Relaxed structures: C2/c LuNbO4(22-1) on Pmn21 Ag3AsS4(010)

1 cell of LuNbO4(22-1) on 1 of Ag3AsS4(010), with [1-10] along [001]; the film is strained by +4.3% and +2.3% in the plane and −2.4% along its normal. The learned potential PET-MAD placed the film on the substrate, for up to three pairs of terminations. DFT then relaxed up to 6 Å on each side of the interface, with the rest of the substrate held and the rest of the film rigid, and the same atoms of each slab alone.

The interface (24 Ag, 8 As, 14 Lu, 14 Nb, 56 O and 32 S atoms), relaxed in r2SCAN+rVV10:
148
Lattice="6.5578 0 0 0 7.7247 0 0 0 61.44" pbc="T T F"
S 6.11 2.111 6.937
S 6.107 5.625 6.947
Ag 3.902 1.764 7.9
Ag 3.897 5.954 7.907
S 2.41 3.859 8.004
As 0.218 3.866 8.065
Ag 6.388 0.009 8.356
S 2.48 0.001 8.875
S 5.896 3.863 10.103
Ag 3.288 3.86 10.411
As 3.469 0 10.839
S 5.658 7.723 10.806
Ag 0.336 2.116 11.602
Ag 0.336 5.609 11.602
S 2.789 1.781 11.908
S 2.789 5.944 11.908
S 6.068 2.081 14.036
S 6.068 5.644 14.036
Ag 3.615 1.747 14.342
Ag 3.615 5.978 14.342
As 0.188 3.862 15.138
S 2.372 3.862 15.143
Ag 6.533 0 15.398
S 2.553 0 15.78
S 5.832 3.862 17.13
Ag 3.254 3.862 17.512
As 3.467 0 17.772
S 5.651 0 17.767
Ag 0.336 2.116 18.569
Ag 0.336 5.609 18.569
S 2.789 1.781 18.875
S 2.789 5.944 18.875
S 6.068 2.081 21.002
S 6.068 5.644 21.002
Ag 3.615 1.747 21.308
Ag 3.615 5.978 21.308
As 0.188 3.862 22.105
S 2.372 3.862 22.11
Ag 6.533 0 22.365
S 2.553 0 22.747
S 5.832 3.862 24.096
Ag 3.254 3.862 24.479
As 3.467 0 24.739
S 5.651 0 24.734
Ag 0.336 2.116 25.535
Ag 0.336 5.609 25.535
S 2.789 1.781 25.841
S 2.789 5.944 25.841
S 6.068 2.081 27.969
S 6.068 5.644 27.969
Ag 3.604 1.666 28.31
Ag 3.596 6.071 28.302
S 2.381 3.868 29.017
As 0.19 3.864 29.06
Ag 6.465 0.004 29.352
S 2.548 0.005 29.865
S 5.87 3.834 31.028
Ag 3.292 3.695 31.363
As 3.493 7.629 31.849
S 5.709 7.656 31.811
Ag 0.502 1.988 32.339
Ag 0.251 5.646 32.709
S 2.777 5.761 32.786
S 2.915 1.741 32.937
O 0.171 3.691 33.96
O 5.219 6.08 34.986
O 2.761 3.891 35.187
O 2.62 7.41 35.438
Nb 3.499 5.7 35.504
Nb 0.495 3.696 35.709
Lu 3.48 1.867 35.781
Lu 0.391 7.441 35.821
O 1.199 1.873 36.061
O 5.291 3.241 36.307
O 0.993 5.483 36.348
O 5.014 0.376 36.757
O 3.633 5.384 37.343
O 3.189 2.216 37.844
O 0.857 0.027 37.907
O 0.697 3.62 38.145
Nb 1.424 1.863 38.368
Lu 4.909 3.829 38.451
Lu 1.725 5.69 38.499
Nb 5.076 7.674 38.593
O 5.847 5.923 38.867
O 5.701 1.722 39.134
O 3.335 7.365 39.154
O 3.021 4.206 39.634
O 1.639 1.58 40.171
O 1.321 6.14 40.633
O 5.527 4.06 40.651
O 5.313 7.539 40.942
Nb 6.13 5.809 41.191
Lu 2.944 0.021 41.319
Lu 6.307 1.955 41.323
Nb 3.118 3.892 41.454
O 3.939 2.167 41.701
O 1.37 3.566 42.008
O 3.73 5.641 41.986
O 1.055 0.396 42.472
O 6.253 5.514 43.017
O 3.583 0.27 43.498
O 5.935 2.349 43.48
O 3.369 3.748 43.789
Nb 4.186 2.019 44.037
Lu 1 3.955 44.165
Lu 4.363 5.889 44.17
Nb 1.174 0.102 44.3
O 1.995 6.102 44.547
O 1.786 1.85 44.833
O 5.984 7.5 44.855
O 5.669 4.33 45.318
O 4.309 1.724 45.864
O 1.639 4.204 46.344
O 3.991 6.283 46.326
O 1.425 7.682 46.635
Nb 2.243 5.953 46.883
Lu 5.614 0.164 47.012
Lu 2.419 2.098 47.016
Nb 5.788 4.036 47.146
O 0.051 2.311 47.393
O 4.04 3.709 47.701
O 6.4 5.784 47.679
O 3.725 0.539 48.164
O 2.365 5.658 48.71
O 6.219 0.42 49.224
O 2.02 2.478 49.196
O 6.067 3.921 49.477
Nb 0.287 2.177 49.771
Lu 3.661 4.173 49.857
Lu 0.442 6.025 49.903
Nb 3.943 0.26 49.977
O 4.672 6.249 50.17
O 4.502 2.087 50.479
O 2.178 7.62 50.519
O 1.733 4.441 51.017
O 0.385 1.768 51.608
O 4.32 4.392 52.068
O 0.079 6.609 52.054
O 4.124 0.247 52.331
Lu 1.874 0.224 52.568
Lu 4.972 2.442 52.58
Nb 4.889 6.181 52.77
Nb 1.869 4.171 52.853
O 2.764 2.476 53.19
O 2.522 5.928 53.335
O 0.169 3.771 53.396
O 5.214 6.261 54.453

The strained slab of C2/c LuNbO4(22-1) alone (14 Lu, 14 Nb and 56 O atoms), relaxed in r2SCAN+rVV10:
84
Lattice="6.5578 0 0 0 7.7247 0 0 0 33.6" pbc="T T F"
O 0.194 3.625 6.561
O 5.218 6.059 7.642
O 2.846 3.911 7.724
O 2.612 7.365 7.849
Nb 0.495 3.68 8.245
Nb 3.514 5.677 8.173
Lu 0.42 7.404 8.444
Lu 3.51 1.908 8.458
O 1.254 1.868 8.682
O 5.298 3.226 8.947
O 1.057 5.469 8.958
O 4.996 0.363 9.38
O 3.648 5.407 10.004
O 0.873 0.024 10.518
O 3.203 2.236 10.48
O 0.701 3.617 10.832
Nb 1.422 1.868 10.999
Lu 4.939 3.824 11.086
Lu 1.716 5.672 11.133
Nb 5.08 7.666 11.219
O 5.864 5.921 11.497
O 5.714 1.708 11.759
O 3.343 7.375 11.789
O 3.039 4.209 12.269
O 1.65 1.578 12.803
O 5.538 4.058 13.284
O 1.332 6.137 13.266
O 5.323 7.536 13.575
Nb 6.141 5.807 13.823
Lu 2.954 0.018 13.952
Lu 6.318 1.952 13.956
Nb 3.129 3.89 14.086
O 3.95 2.165 14.333
O 1.381 3.564 14.641
O 3.741 5.638 14.619
O 1.066 0.393 15.104
O 6.263 5.512 15.65
O 3.594 0.267 16.13
O 5.946 2.346 16.112
O 3.38 3.746 16.421
Nb 4.197 2.016 16.669
Lu 1.011 3.953 16.798
Lu 4.374 5.886 16.802
Nb 1.185 0.099 16.932
O 2.006 6.099 17.179
O 1.797 1.847 17.465
O 5.994 7.498 17.487
O 5.68 4.327 17.95
O 4.32 1.721 18.496
O 1.65 4.201 18.976
O 4.002 6.28 18.958
O 1.436 7.68 19.267
Nb 2.253 5.95 19.516
Lu 5.625 0.162 19.644
Lu 2.43 2.095 19.648
Nb 5.799 4.033 19.779
O 0.062 2.308 20.026
O 4.051 3.707 20.333
O 6.411 5.781 20.311
O 3.736 0.537 20.797
O 2.376 5.655 21.342
O 2.03 2.475 21.828
O 6.23 0.417 21.857
O 6.078 3.918 22.109
Nb 0.298 2.175 22.404
Lu 3.672 4.171 22.489
Lu 0.453 6.022 22.536
Nb 3.954 0.258 22.609
O 4.682 6.247 22.803
O 4.513 2.085 23.111
O 2.189 7.618 23.151
O 1.744 4.438 23.649
O 0.396 1.766 24.241
O 4.33 4.39 24.7
O 0.09 6.607 24.687
O 4.135 0.244 24.963
Lu 1.885 0.222 25.2
Lu 4.983 2.44 25.212
Nb 4.9 6.178 25.402
Nb 1.879 4.168 25.486
O 2.775 2.473 25.822
O 0.179 3.768 26.029
O 2.533 5.925 25.967
O 5.224 6.259 27.085
